Relaxed structures from a DFT study of these cases, among others:
- the reaction ZrCl3* + F* → ZrFCl3(g) at the added Zr atom (originally bonded to 6 F) on β-ZrF4(100) with one added ZrF4 unit
- the reaction ZrCl2* + F* + HCl(g) → ZrCl3* + HF(g) at the added Zr atom (originally bonded to 6 F) on β-ZrF4(100) with one added ZrF4 unit
- the reaction Zr* + 4 F* → ZrF4(g) at the added Zr atom (originally bonded to 6 F) on β-ZrF4(100) with one added ZrF4 unit
- the added Zr atom (originally bonded to 6 F) carrying 3 Cl (the surface has 3 F fewer) on β-ZrF4(100) with one added ZrF4 unit
- the added Zr atom (originally bonded to 6 F) carrying 2 Cl (the surface has 2 F fewer) on β-ZrF4(100) with one added ZrF4 unit
- the reaction Zr* + 4 F* + 3 SiCl4(g) → ZrFCl3(g) + 3 SiFCl3(g) at the added Zr atom (originally bonded to 6 F) on β-ZrF4(100) with one added ZrF4 unit
- the reaction ZrCl2* + F* + SiCl4(g) → ZrCl3* + SiFCl3(g) at the added Zr atom (originally bonded to 6 F) on β-ZrF4(100) with one added ZrF4 unit
- the reaction Zr* + 4 F* + 3 HCl(g) → ZrFCl3(g) + 3 HF(g) at the added Zr atom (originally bonded to 6 F) on β-ZrF4(100) with one added ZrF4 unit

They can include metastable forms and reference structures, such as a clean host or a free molecule. Learned potentials proposed many of the starting structures, and made any amorphous part.

A slab (3 Cl, 129 F and 33 Zr atoms), relaxed in r2SCAN+rVV10 with the first 54 atoms held:
165
Lattice="12.5928 0 0 3.1541 12.1914 0 0 0 35" pbc="T T F"
F 8.293 0.229 6.013
F 3.203 1.425 6
F 3.574 6.325 6.014
F 11.076 7.521 6
F 10.513 4.226 6.604
F 6.764 6.041 6.618
F 5.794 10.322 6.604
F 14.638 12.137 6.617
F 1.495 4.386 6.896
F 9.369 10.482 6.896
F 5.878 0.895 7.079
F 13.751 6.991 7.079
F 4.005 3.724 7.285
F 11.879 9.819 7.285
Zr 4.113 1.719 7.613
Zr 2.83 5.574 7.57
Zr 11.987 7.815 7.613
Zr 10.704 11.67 7.57
F 10.845 2.102 8.087
F 6.126 8.197 8.088
F 8.74 5.354 8.188
F 4.021 11.45 8.188
F 11.486 5.972 8.32
F 6.767 12.068 8.32
F 4.787 5.819 8.4
F 12.66 11.915 8.4
Zr 11.532 0.152 8.48
Zr 10.416 4.125 8.471
Zr 6.812 6.248 8.48
Zr 5.697 10.221 8.471
F 7.436 0.999 9.049
F 2.662 2.151 9
F 2.717 7.094 9.049
F 10.536 8.247 9.001
F 0.376 1.393 9.327
F 5.309 2.244 9.284
F 8.855 3.015 9.265
F 12.305 3.808 9.312
F 6.688 4.335 9.289
F 8.249 7.488 9.327
F 13.182 8.34 9.285
F 4.135 9.111 9.265
F 7.586 9.904 9.312
F 14.561 10.431 9.289
F 2.225 4.56 9.396
F 10.1 10.656 9.396
F 10.72 0.757 10.428
Zr 7.088 2.545 10.386
Zr 1.327 2.974 10.4
F 10.132 5.055 10.414
F 6.001 6.853 10.428
Zr 2.369 8.641 10.386
Zr 9.201 9.069 10.4
F 5.413 11.15 10.414
F 14.06 7.06 11.436
F 11.018 9.434 11.416
F 6.194 0.977 11.455
F 1.842 1.193 11.456
F 8.641 1.626 11.483
F 3.096 3.36 11.491
F 5.617 3.497 11.549
F 8.037 4.03 11.464
F 9.711 7.302 11.455
F 3.925 7.739 11.512
F 3.32 10.139 11.476
F 8.674 10.732 11.545
F 12.291 2.455 11.565
F 13.408 4.637 11.558
F 7.55 8.556 11.552
F 13.514 9.581 11.566
Zr 9.383 5.389 12.33
F 7.49 6.171 12.308
F 12.23 0.096 12.351
Zr 10.61 1.468 12.362
F 10.304 3.486 12.364
Zr 5.892 7.558 12.374
F 5.583 9.593 12.416
Zr 4.671 11.484 12.351
F 5.085 5.701 12.812
F 11.389 5.686 12.775
F 6.678 11.804 12.772
F 13.006 11.783 12.772
F 10.599 11.341 12.986
Zr 12.154 9.926 13.119
F 4.623 1.793 13.186
Zr 4.298 3.809 13.171
F 2.681 5.18 13.203
Zr 13.392 5.994 13.182
F 12.448 7.895 13.193
Zr 8.694 12.091 13.172
F 2.218 7.443 13.852
F 10.435 9.035 13.86
F 1.499 0.612 13.99
F 9.287 1.802 13.961
F 2.621 2.798 13.986
F 6.256 3.631 14.038
F 13.054 4.02 14.037
F 8.656 4.332 14
F 9.358 6.727 13.952
F 7.147 7.898 14.032
F 8.366 10.214 14.048
F 6.905 1.224 14.061
F 11.796 1.839 14.085
F 4.64 7.944 14.054
F 14.001 9.766 14.136
F 3.888 10.401 14.075
Zr 0.973 2.304 15.13
Zr 7.847 2.761 15.13
F 4.165 4.454 15.122
F 12.857 6.251 15.116
Zr 8.896 8.402 15.106
Zr 3.052 8.798 15.123
F 11.895 10.842 15.067
F 4.88 0.233 15.156
F 10.742 7.648 15.836
F 9.612 3.159 16.125
F 3.501 6.933 16.095
F 0.217 0.683 16.233
F 8.279 0.95 16.224
F 2.658 1.416 16.233
F 1.903 3.807 16.246
F 13.993 8.22 16.222
F 7.288 9.194 16.153
F 6.12 2.309 16.303
F 9.733 9.972 16.284
F 7.471 4.397 16.375
F 15.084 10.407 16.43
F 12.153 3.069 16.487
F 8.341 6.937 16.467
F 4.655 9.156 16.49
Zr 3.332 5.112 17.047
Zr 11.21 11.226 16.987
Zr 4.547 1.199 17.06
F 5.401 5.498 17.099
F 12.115 9.424 17.138
Zr 12.353 7.247 17.158
F 11.451 5.423 17.309
F 6.892 11.469 17.288
F 6.304 0.011 17.426
F 14.057 5.936 17.366
F 4.052 3.18 17.457
F 13.146 11.813 17.522
Zr 7.28 5.762 17.949
Zr 6.138 9.672 17.882
Zr 15.195 11.814 17.9
Zr 10.709 3.48 17.983
F 6.243 7.594 18.009
F 4.531 11.207 18.041
F 9.157 4.889 18.217
F 10.515 7.767 18.28
F 11.791 1.521 18.474
F 9.334 2.296 18.597
F 8.09 9.448 18.574
F 4.442 1.109 18.936
F 3.505 5.367 18.899
F 13.008 7.665 18.875
F 6.649 4.643 19.313
F 8.226 6.952 19.444
Cl 10.898 10.656 19.473
F 14.875 10.925 19.522
F 11.572 3.984 19.579
F 5.609 9.53 19.679
Zr 9.5 8.495 19.948
Cl 10.897 7.269 21.338
Cl 8.29 9.565 21.642

A slab (3 Cl, 129 F and 33 Zr atoms), relaxed in r2SCAN+rVV10 with the first 54 atoms held:
165
Lattice="12.5928 0 0 3.1541 12.1914 0 0 0 35" pbc="T T F"
F 8.293 0.229 6.013
F 3.203 1.425 6
F 3.574 6.325 6.014
F 11.076 7.521 6
F 10.513 4.226 6.604
F 6.764 6.041 6.618
F 5.794 10.322 6.604
F 14.638 12.137 6.617
F 1.495 4.386 6.896
F 9.369 10.482 6.896
F 5.878 0.895 7.079
F 13.751 6.991 7.079
F 4.005 3.724 7.285
F 11.879 9.819 7.285
Zr 4.113 1.719 7.613
Zr 2.83 5.574 7.57
Zr 11.987 7.815 7.613
Zr 10.704 11.67 7.57
F 10.845 2.102 8.087
F 6.126 8.197 8.088
F 8.74 5.354 8.188
F 4.021 11.45 8.188
F 11.486 5.972 8.32
F 6.767 12.068 8.32
F 4.787 5.819 8.4
F 12.66 11.915 8.4
Zr 11.532 0.152 8.48
Zr 10.416 4.125 8.471
Zr 6.812 6.248 8.48
Zr 5.697 10.221 8.471
F 7.436 0.999 9.049
F 2.662 2.151 9
F 2.717 7.094 9.049
F 10.536 8.247 9.001
F 0.376 1.393 9.327
F 5.309 2.244 9.284
F 8.855 3.015 9.265
F 12.305 3.808 9.312
F 6.688 4.335 9.289
F 8.249 7.488 9.327
F 13.182 8.34 9.285
F 4.135 9.111 9.265
F 7.586 9.904 9.312
F 14.561 10.431 9.289
F 2.225 4.56 9.396
F 10.1 10.656 9.396
F 10.72 0.757 10.428
Zr 7.088 2.545 10.386
Zr 1.327 2.974 10.4
F 10.132 5.055 10.414
F 6.001 6.853 10.428
Zr 2.369 8.641 10.386
Zr 9.201 9.069 10.4
F 5.413 11.15 10.414
F 14.065 7.053 11.43
F 11.013 9.43 11.421
F 6.187 0.984 11.461
F 1.845 1.194 11.458
F 8.639 1.623 11.484
F 3.1 3.364 11.486
F 5.614 3.497 11.547
F 8.037 4.026 11.465
F 9.712 7.302 11.455
F 3.926 7.74 11.511
F 3.321 10.139 11.477
F 8.669 10.739 11.533
F 12.293 2.453 11.566
F 13.413 4.632 11.568
F 7.551 8.557 11.554
F 13.516 9.581 11.567
Zr 9.384 5.389 12.329
F 7.492 6.169 12.3
F 12.231 0.097 12.352
Zr 10.611 1.467 12.361
F 10.305 3.483 12.357
Zr 5.892 7.558 12.373
F 5.586 9.595 12.418
Zr 4.672 11.485 12.352
F 5.087 5.701 12.819
F 11.39 5.682 12.777
F 6.678 11.809 12.777
F 13.005 11.783 12.766
F 10.595 11.333 12.974
Zr 12.154 9.927 13.12
F 4.624 1.793 13.215
Zr 4.298 3.806 13.168
F 2.684 5.188 13.218
Zr 13.392 5.999 13.184
F 12.445 7.893 13.167
Zr 8.696 12.086 13.174
F 2.214 7.461 13.839
F 10.461 9.031 13.899
F 1.496 0.605 13.996
F 9.295 1.801 13.963
F 2.595 2.802 13.955
F 6.269 3.63 14.023
F 8.667 4.334 13.998
F 9.361 6.733 13.951
F 7.142 7.877 14.031
F 8.366 10.19 14.014
F 6.917 1.217 14.059
F 11.803 1.842 14.087
F 13.046 4.043 14.062
F 4.642 7.952 14.052
F 3.881 10.401 14.076
F 13.981 9.764 14.153
Zr 0.976 2.307 15.13
Zr 7.85 2.763 15.127
F 4.172 4.414 15.125
F 12.844 6.293 15.118
Zr 8.885 8.398 15.108
Zr 3.055 8.797 15.124
F 11.886 10.887 15.055
F 4.915 0.204 15.167
F 10.696 7.635 15.891
F 3.496 6.902 16.045
F 9.616 3.165 16.121
F 7.252 9.202 16.116
F 8.287 0.962 16.24
F 2.69 1.425 16.202
F 1.912 3.796 16.25
F 14.031 8.216 16.246
F 9.712 9.997 16.247
F 0.244 0.694 16.261
F 6.12 2.313 16.292
F 7.471 4.406 16.358
F 15.07 10.433 16.416
F 12.155 3.076 16.49
F 8.306 6.945 16.479
F 4.63 9.127 16.525
Zr 3.339 5.111 17.04
Zr 11.201 11.222 16.973
Zr 4.558 1.203 17.065
F 5.406 5.541 17.061
F 12.131 9.421 17.072
Zr 12.364 7.259 17.166
F 11.466 5.436 17.332
F 6.885 11.476 17.278
F 14.061 5.923 17.36
F 6.314 0.033 17.464
F 4.066 3.189 17.47
F 13.11 11.78 17.612
Zr 6.153 9.676 17.877
Zr 15.187 11.809 17.907
Zr 10.707 3.494 17.979
Zr 7.267 5.746 17.953
F 6.277 7.598 18.045
F 4.523 11.185 18.044
F 9.161 4.927 18.185
F 10.575 7.811 18.359
F 11.753 1.517 18.465
F 8.143 9.452 18.471
F 9.313 2.341 18.604
F 13.086 7.707 18.847
F 4.412 1.112 18.937
F 3.535 5.406 18.885
F 10.741 10.501 18.866
F 6.614 4.473 19.167
F 14.907 10.932 19.541
F 11.57 3.984 19.581
F 5.721 9.58 19.7
Zr 9.705 8.936 19.899
Cl 8.209 6.916 20.155
Cl 8.606 10.471 21.287
Cl 11.314 8.273 21.431

A slab (3 Cl, 129 F and 33 Zr atoms), relaxed in r2SCAN+rVV10 with the first 54 atoms held:
165
Lattice="12.5928 0 0 3.1541 12.1914 0 0 0 35" pbc="T T F"
F 8.293 0.229 6.013
F 3.203 1.425 6
F 3.574 6.325 6.014
F 11.076 7.521 6
F 10.513 4.226 6.604
F 6.764 6.041 6.618
F 5.794 10.322 6.604
F 14.638 12.137 6.617
F 1.495 4.386 6.896
F 9.369 10.482 6.896
F 5.878 0.895 7.079
F 13.751 6.991 7.079
F 4.005 3.724 7.285
F 11.879 9.819 7.285
Zr 4.113 1.719 7.613
Zr 2.83 5.574 7.57
Zr 11.987 7.815 7.613
Zr 10.704 11.67 7.57
F 10.845 2.102 8.087
F 6.126 8.197 8.088
F 8.74 5.354 8.188
F 4.021 11.45 8.188
F 11.486 5.972 8.32
F 6.767 12.068 8.32
F 4.787 5.819 8.4
F 12.66 11.915 8.4
Zr 11.532 0.152 8.48
Zr 10.416 4.125 8.471
Zr 6.812 6.248 8.48
Zr 5.697 10.221 8.471
F 7.436 0.999 9.049
F 2.662 2.151 9
F 2.717 7.094 9.049
F 10.536 8.247 9.001
F 0.376 1.393 9.327
F 5.309 2.244 9.284
F 8.855 3.015 9.265
F 12.305 3.808 9.312
F 6.688 4.335 9.289
F 8.249 7.488 9.327
F 13.182 8.34 9.285
F 4.135 9.111 9.265
F 7.586 9.904 9.312
F 14.561 10.431 9.289
F 2.225 4.56 9.396
F 10.1 10.656 9.396
F 10.72 0.757 10.428
Zr 7.088 2.545 10.386
Zr 1.327 2.974 10.4
F 10.132 5.055 10.414
F 6.001 6.853 10.428
Zr 2.369 8.641 10.386
Zr 9.201 9.069 10.4
F 5.413 11.15 10.414
F 14.062 7.052 11.433
F 6.198 0.969 11.453
F 1.841 1.189 11.452
F 8.642 1.633 11.481
F 3.102 3.345 11.468
F 8.037 4.04 11.459
F 13.382 4.638 11.537
F 9.711 7.299 11.459
F 3.916 7.735 11.506
F 10.981 9.45 11.474
F 3.313 10.141 11.477
F 8.686 10.745 11.541
F 12.295 2.448 11.578
F 5.625 3.486 11.554
F 7.559 8.559 11.558
F 13.496 9.569 11.551
Zr 9.382 5.388 12.338
F 7.495 6.182 12.324
Zr 4.669 11.488 12.348
F 12.218 0.089 12.366
Zr 10.608 1.464 12.371
F 10.309 3.487 12.373
Zr 5.891 7.558 12.365
F 5.577 9.582 12.386
F 5.087 5.699 12.783
F 11.384 5.699 12.773
F 6.672 11.785 12.784
F 12.977 11.777 12.758
F 2.683 5.182 13.11
F 10.581 11.307 13.127
F 4.589 1.79 13.181
Zr 4.294 3.812 13.16
Zr 13.396 5.981 13.151
F 12.481 7.889 13.192
Zr 12.166 9.917 13.159
Zr 8.688 12.094 13.173
F 2.21 7.374 13.912
F 1.497 0.636 13.979
F 6.884 1.287 13.989
F 9.287 1.791 13.958
F 2.598 2.841 13.965
F 13.046 4.038 14.035
F 8.639 4.324 13.993
F 9.36 6.727 13.983
F 4.617 7.925 14.026
F 7.114 7.91 14.049
F 10.488 8.954 13.961
F 14.105 9.757 14.039
F 8.367 10.169 14.007
F 11.803 1.824 14.11
F 6.215 3.665 14.07
F 3.943 10.415 14.063
F 4.9 0.199 15.144
Zr 0.98 2.314 15.137
Zr 7.832 2.754 15.136
F 4.102 4.53 15.086
F 12.818 6.26 15.101
Zr 8.86 8.418 15.111
Zr 3.064 8.812 15.089
F 12.024 10.654 15.115
F 9.62 3.112 16.102
F 10.584 7.604 16.102
F 8.19 0.915 16.174
F 2.713 1.496 16.152
F 3.496 7.011 16.163
F 13.938 8.298 16.202
F 7.28 9.287 16.172
F 0.367 0.662 16.32
F 6.091 2.308 16.286
F 1.871 3.874 16.258
F 9.718 9.972 16.27
F 7.507 4.358 16.406
F 8.2 6.952 16.416
F 4.709 9.231 16.36
F 15.16 10.393 16.406
F 12.155 3.016 16.49
Zr 3.355 5.131 17.04
F 5.409 5.471 17.02
Zr 12.371 7.197 17.047
Zr 4.543 1.196 17.067
F 11.408 5.375 17.11
Zr 11.195 11.218 17.06
F 13.244 11.837 17.205
F 6.708 11.524 17.251
F 4.05 3.207 17.448
F 14.086 6.037 17.42
F 11.98 9.299 17.371
F 9.356 12.162 17.433
F 6.1 7.621 17.843
Zr 6.095 9.675 17.831
Zr 15.147 11.811 17.889
Zr 10.681 3.523 17.953
Zr 7.246 5.784 17.962
F 9.171 5.013 18.221
F 4.443 10.98 18.255
F 11.701 1.503 18.468
F 9.272 2.416 18.609
F 7.997 9.561 18.616
F 4.327 1.13 18.93
F 3.563 5.438 18.882
F 12.232 7.188 18.911
F 11.318 11.32 18.922
F 6.596 4.565 19.23
F 7.907 7.054 19.426
F 11.666 4.019 19.478
F 14.646 10.901 19.451
F 5.876 9.267 19.77
Zr 7.963 8.864 20.701
Cl 10.255 8.557 20.909
Cl 7.792 11.08 21.424
Cl 6.96 7.641 22.408

A slab (3 Cl, 129 F and 33 Zr atoms), relaxed in r2SCAN+rVV10 with the first 54 atoms held:
165
Lattice="12.5928 0 0 3.1541 12.1914 0 0 0 35" pbc="T T F"
F 8.293 0.229 6.013
F 3.203 1.425 6
F 3.574 6.325 6.014
F 11.076 7.521 6
F 10.513 4.226 6.604
F 6.764 6.041 6.618
F 5.794 10.322 6.604
F 14.638 12.137 6.617
F 1.495 4.386 6.896
F 9.369 10.482 6.896
F 5.878 0.895 7.079
F 13.751 6.991 7.079
F 4.005 3.724 7.285
F 11.879 9.819 7.285
Zr 4.113 1.719 7.613
Zr 2.83 5.574 7.57
Zr 11.987 7.815 7.613
Zr 10.704 11.67 7.57
F 10.845 2.102 8.087
F 6.126 8.197 8.088
F 8.74 5.354 8.188
F 4.021 11.45 8.188
F 11.486 5.972 8.32
F 6.767 12.068 8.32
F 4.787 5.819 8.4
F 12.66 11.915 8.4
Zr 11.532 0.152 8.48
Zr 10.416 4.125 8.471
Zr 6.812 6.248 8.48
Zr 5.697 10.221 8.471
F 7.436 0.999 9.049
F 2.662 2.151 9
F 2.717 7.094 9.049
F 10.536 8.247 9.001
F 0.376 1.393 9.327
F 5.309 2.244 9.284
F 8.855 3.015 9.265
F 12.305 3.808 9.312
F 6.688 4.335 9.289
F 8.249 7.488 9.327
F 13.182 8.34 9.285
F 4.135 9.111 9.265
F 7.586 9.904 9.312
F 14.561 10.431 9.289
F 2.225 4.56 9.396
F 10.1 10.656 9.396
F 10.72 0.757 10.428
Zr 7.088 2.545 10.386
Zr 1.327 2.974 10.4
F 10.132 5.055 10.414
F 6.001 6.853 10.428
Zr 2.369 8.641 10.386
Zr 9.201 9.069 10.4
F 5.413 11.15 10.414
F 14.064 7.053 11.43
F 11.013 9.43 11.421
F 6.187 0.984 11.461
F 1.845 1.194 11.457
F 8.64 1.623 11.483
F 3.1 3.365 11.486
F 5.614 3.497 11.546
F 8.038 4.027 11.465
F 9.712 7.302 11.455
F 3.926 7.739 11.511
F 3.321 10.139 11.477
F 8.669 10.739 11.533
F 12.293 2.453 11.566
F 13.413 4.632 11.568
F 7.551 8.557 11.554
F 13.516 9.581 11.567
Zr 9.384 5.389 12.329
F 7.492 6.169 12.3
F 12.231 0.097 12.352
Zr 10.611 1.468 12.361
F 10.305 3.483 12.358
Zr 5.892 7.558 12.372
F 5.585 9.595 12.418
Zr 4.672 11.485 12.352
F 5.087 5.701 12.819
F 11.39 5.683 12.776
F 6.678 11.809 12.777
F 13.006 11.783 12.767
F 10.595 11.334 12.974
Zr 12.154 9.927 13.12
F 4.624 1.793 13.214
Zr 4.298 3.806 13.168
F 2.684 5.188 13.218
Zr 13.392 5.999 13.184
F 12.445 7.893 13.168
Zr 8.696 12.087 13.174
F 2.214 7.461 13.838
F 10.46 9.031 13.897
F 1.496 0.606 13.995
F 9.294 1.802 13.963
F 2.596 2.802 13.955
F 6.269 3.63 14.023
F 8.667 4.334 13.998
F 9.362 6.733 13.952
F 7.143 7.877 14.031
F 8.366 10.191 14.015
F 6.916 1.217 14.06
F 11.802 1.842 14.087
F 13.046 4.042 14.06
F 4.642 7.952 14.052
F 3.882 10.401 14.076
F 13.982 9.764 14.152
Zr 0.976 2.307 15.13
Zr 7.85 2.763 15.127
F 4.173 4.414 15.125
F 12.845 6.291 15.118
Zr 8.885 8.398 15.108
Zr 3.055 8.797 15.123
F 11.886 10.886 15.055
F 4.913 0.205 15.167
F 10.697 7.635 15.89
F 3.495 6.903 16.045
F 9.616 3.165 16.121
F 7.253 9.202 16.116
F 8.287 0.962 16.239
F 2.688 1.425 16.204
F 1.912 3.797 16.248
F 14.03 8.216 16.245
F 9.712 9.997 16.246
F 0.243 0.694 16.26
F 6.12 2.314 16.292
F 7.471 4.406 16.357
F 15.069 10.433 16.416
F 12.155 3.077 16.49
F 8.307 6.946 16.479
F 4.63 9.127 16.524
Zr 3.339 5.112 17.039
Zr 11.2 11.222 16.973
Zr 4.558 1.204 17.065
F 5.406 5.541 17.061
F 12.131 9.421 17.074
Zr 12.364 7.259 17.165
F 11.466 5.436 17.331
F 6.885 11.477 17.279
F 14.061 5.924 17.36
F 6.314 0.033 17.463
F 4.066 3.189 17.47
F 13.109 11.78 17.612
Zr 6.153 9.676 17.876
Zr 15.187 11.809 17.907
Zr 10.707 3.494 17.978
Zr 7.267 5.746 17.953
F 6.277 7.598 18.044
F 4.523 11.186 18.044
F 9.161 4.927 18.184
F 10.575 7.811 18.358
F 11.754 1.518 18.464
F 8.142 9.452 18.471
F 9.313 2.342 18.604
F 13.086 7.707 18.847
F 4.413 1.112 18.937
F 3.534 5.406 18.884
F 10.74 10.502 18.866
F 6.614 4.474 19.166
F 14.907 10.932 19.541
F 11.57 3.984 19.58
F 5.72 9.58 19.7
Zr 9.704 8.936 19.899
Cl 8.21 6.916 20.155
Cl 8.605 10.47 21.287
Cl 11.314 8.274 21.43

A molecule (3 Cl, 1 F and 1 Zr atoms), relaxed in r2SCAN+rVV10:
5
pbc="F F F"
Zr -0.01 -0.066 0.04
F -0.26 -1.667 0.993
Cl 0.049 1.71 1.547
Cl -1.781 0.212 -1.449
Cl 2.001 -0.189 -1.131
